Relaxed surfaces of Li2Au5Al (Pbam)

Miller indices refer to the conventional cell with roughly a = 5.6 Å, b = 11.1 Å, c = 4.2 Å. A slab's termination, or an adsorbate's site, needn't be the most stable one. Unless it was free, the lattice is the bulk crystal's, which may come from another functional.

A (201) slab (10 Al, 50 Au and 20 Li atoms), relaxed in r2SCAN:
80
Lattice="10.0036 0 0 0 10.9568 0 0 0 24.0515" pbc="T T F"
Li 0.588 1.5 6.789
Li 5.59 3.978 6.789
Au 3.05 2.615 7.105
Au 8.052 2.863 7.105
Au 5.719 1.195 7.172
Au 0.717 4.284 7.172
Al 3.402 0.028 7.445
Al 8.403 5.451 7.445
Li 1.044 7.009 7.394
Li 6.046 9.427 7.394
Au 8.359 0.066 7.505
Au 3.357 5.412 7.505
Au 6.031 6.61 7.644
Au 8.493 8.048 7.648
Au 3.491 8.387 7.648
Au 1.029 9.826 7.644
Li 7.139 1.517 9.393
Au 9.648 2.6 9.417
Au 4.646 2.878 9.417
Li 2.137 3.962 9.393
Au 2.167 1.148 9.483
Au 7.169 4.331 9.483
Al 4.837 5.517 9.686
Al 9.839 10.918 9.686
Au 4.84 0.014 9.768
Au 9.842 5.465 9.768
Au 2.484 6.697 9.982
Li 7.553 6.983 9.989
Au 5.048 8.12 9.987
Au 0.047 8.315 9.987
Li 2.551 9.453 9.989
Au 7.486 9.738 9.982
Au 8.693 1.144 11.716
Li 3.68 1.527 11.744
Au 6.191 2.638 11.713
Au 1.189 2.841 11.713
Li 8.682 3.951 11.744
Au 3.692 4.334 11.716
Au 1.368 0 12.026
Al 6.37 0 12.026
Al 1.368 5.478 12.026
Au 6.37 5.478 12.026
Au 9.048 6.622 12.335
Li 4.058 7.006 12.308
Au 1.547 8.116 12.338
Au 6.549 8.319 12.338
Li 9.06 9.429 12.308
Au 4.046 9.813 12.335
Au 5.254 1.219 14.069
Li 0.185 1.504 14.062
Au 2.69 2.642 14.064
Au 7.691 2.836 14.064
Li 5.187 3.974 14.062
Au 0.252 4.26 14.069
Au 2.898 5.492 14.283
Au 7.899 10.943 14.283
Al 2.901 0.039 14.366
Al 7.903 5.44 14.366
Au 5.571 6.626 14.568
Au 8.094 8.079 14.634
Au 3.092 8.356 14.634
Au 0.569 9.809 14.568
Li 0.599 6.995 14.659
Li 5.601 9.44 14.659
Au 1.707 1.131 16.407
Au 9.249 2.57 16.404
Au 4.247 2.909 16.404
Au 6.709 4.347 16.407
Au 9.383 5.544 16.547
Au 4.381 10.891 16.547
Al 4.336 5.506 16.606
Al 9.338 10.929 16.606
Li 6.694 1.53 16.658
Li 1.692 3.948 16.658
Au 2.019 6.673 16.88
Au 4.688 8.093 16.947
Au 9.689 8.342 16.947
Au 7.021 9.762 16.88
Li 7.15 6.979 17.262
Li 2.148 9.457 17.262

A (041) slab (10 Al, 50 Au and 20 Li atoms), relaxed in r2SCAN:
80
Lattice="5.5645 0 0 0 19.912 0 0 0 23.7152" pbc="T T F"
Li 1.693 3.857 7.01
Li 4.533 8.689 6.991
Li 1.089 13.813 7.01
Li 3.814 18.644 6.991
Au 4.455 3.734 7.132
Au 3.892 13.69 7.132
Au 2.721 1.308 7.322
Al 5.535 1.395 7.344
Au 0.288 6.19 7.302
Au 0.061 11.264 7.322
Al 2.812 11.351 7.344
Au 2.494 16.146 7.302
Au 3.095 6.298 7.35
Au 5.252 16.254 7.35
Au 1.752 8.969 7.466
Au 1.03 18.925 7.466
Au 4.477 0.196 9.413
Li 4.516 5.208 9.406
Au 3.87 10.152 9.413
Li 3.83 15.164 9.406
Au 0.414 2.756 9.512
Al 2.755 7.772 9.53
Au 2.368 12.712 9.512
Al 0.028 17.728 9.53
Au 0.013 7.826 9.599
Au 2.77 17.782 9.599
Li 1.737 0.422 9.712
Au 3.183 2.848 9.719
Li 1.045 10.378 9.712
Au 5.164 12.804 9.719
Au 1.707 5.374 9.754
Au 1.076 15.33 9.754
Au 3.843 6.658 11.612
Au 4.503 16.614 11.612
Li 4.554 1.729 11.741
Au 2.418 9.189 11.745
Li 3.793 11.684 11.741
Au 0.364 19.145 11.745
Au 0 4.294 11.858
Al 2.782 4.294 11.858
Al 0 14.25 11.858
Au 2.782 14.25 11.858
Li 1.011 6.859 11.974
Au 5.201 9.354 11.97
Li 1.771 16.815 11.974
Au 3.146 19.31 11.97
Au 1.721 1.93 12.103
Au 1.061 11.886 12.103
Au 3.858 3.214 13.962
Au 2.382 5.74 13.996
Li 3.827 8.165 14.003
Au 4.489 13.17 13.962
Au 0.4 15.696 13.996
Li 4.519 18.121 14.003
Au 5.552 0.761 14.116
Au 2.795 10.717 14.116
Al 2.81 0.815 14.185
Au 5.15 5.831 14.203
Al 5.537 10.771 14.185
Au 3.196 15.787 14.203
Li 1.048 3.379 14.309
Au 1.087 8.392 14.302
Li 1.734 13.335 14.309
Au 1.695 18.348 14.302
Au 4.534 9.575 16.25
Au 3.813 19.531 16.25
Au 2.47 2.29 16.365
Au 5.276 2.397 16.413
Al 0.03 7.193 16.372
Au 2.843 7.279 16.394
Au 0.312 12.246 16.365
Au 3.07 12.353 16.413
Al 2.752 17.149 16.372
Au 5.503 17.235 16.394
Au 1.109 4.854 16.583
Au 1.673 14.81 16.583
Li 3.872 4.73 16.705
Li 1.751 9.855 16.724
Li 4.475 14.686 16.705
Li 1.032 19.811 16.724

A (010) slab (2 Al, 10 Au and 4 Li atoms), relaxed in r2SCAN with the first 8 atoms held:
16
Lattice="4.1566 0 0 0 5.5645 0 0 0 24.055" pbc="T T F"
Au 2.078 0 9.955
Al 2.078 2.782 9.955
Au 0 3.863 11.117
Li 0 1.046 11.467
Au 2.078 2.431 12.588
Au 2.078 5.214 12.8
Li 0 3.828 13.922
Au 0 1.081 14.271
Au 2.078 0.363 7.204
Au 2.078 3.174 7.363
Li 0 4.55 8.239
Au 0 1.728 8.752
Al 2.078 5.517 15.447
Au 2.078 2.64 15.612
Au 0 4.385 16.39
Li 0 1.611 16.969

A (031) slab (8 Al, 40 Au and 16 Li atoms), relaxed in r2SCAN with the first 25 atoms held:
64
Lattice="5.5645 0 0 0 16.5996 0 0 0 24.9582" pbc="T T F"
Au 2.431 10.532 10.46
Au 5.214 10.671 10.619
Au 3.863 7.999 10.727
Li 1.046 8.23 10.989
Au 0 5.671 11.225
Al 2.782 5.671 11.225
Li 4.519 3.112 11.462
Au 1.701 3.343 11.724
Au 0.351 0.671 11.832
Au 3.133 0.81 11.991
Au 4.484 14.738 12.098
Li 1.736 14.969 12.361
Al 0 12.41 12.597
Au 2.782 12.41 12.597
Li 3.828 9.851 12.833
Au 1.081 10.081 13.096
Au 2.431 7.409 13.204
Au 5.214 7.549 13.363
Au 3.863 4.877 13.47
Li 1.046 5.108 13.733
Au 0 2.549 13.969
Al 2.782 2.549 13.969
Li 4.519 16.589 14.205
Au 1.701 0.22 14.468
Au 0.351 14.148 14.576
Li 3.824 16.067 7.14
Au 2.72 1.964 7.294
Al 0 2.063 7.294
Au 1.024 16.292 7.617
Li 1.105 11.303 7.837
Au 2.492 13.646 7.806
Au 5.247 13.745 7.855
Au 3.904 11.205 7.988
Li 4.569 6.279 8.478
Au 0.088 8.825 8.482
Al 2.83 8.896 8.493
Au 0.44 3.907 8.985
Au 1.769 6.573 8.959
Au 3.22 4.019 9.229
Au 4.458 1.249 9.431
Li 1.716 1.523 9.671
Al 0.008 15.514 9.859
Au 2.768 15.535 9.902
Li 3.842 12.967 10.05
Au 1.088 13.175 10.369
Au 3.156 14.269 14.707
Au 4.502 11.584 14.826
Li 1.742 11.851 15.132
Al 0.051 9.226 15.274
Au 2.701 9.21 15.355
Au 2.38 4.313 15.948
Li 3.739 6.699 15.874
Au 5.194 4.402 16.048
Au 0.946 6.864 16.041
Au 3.815 1.723 16.218
Li 1.031 2.017 16.673
Al 2.8 15.983 16.673
Au 5.504 16.051 16.703
Au 1.703 13.741 17.201
Au 0.352 11.278 17.348
Au 3.099 11.283 17.369
Li 4.48 13.619 17.406
Au 4.584 8.774 17.472
Li 1.717 8.851 17.909
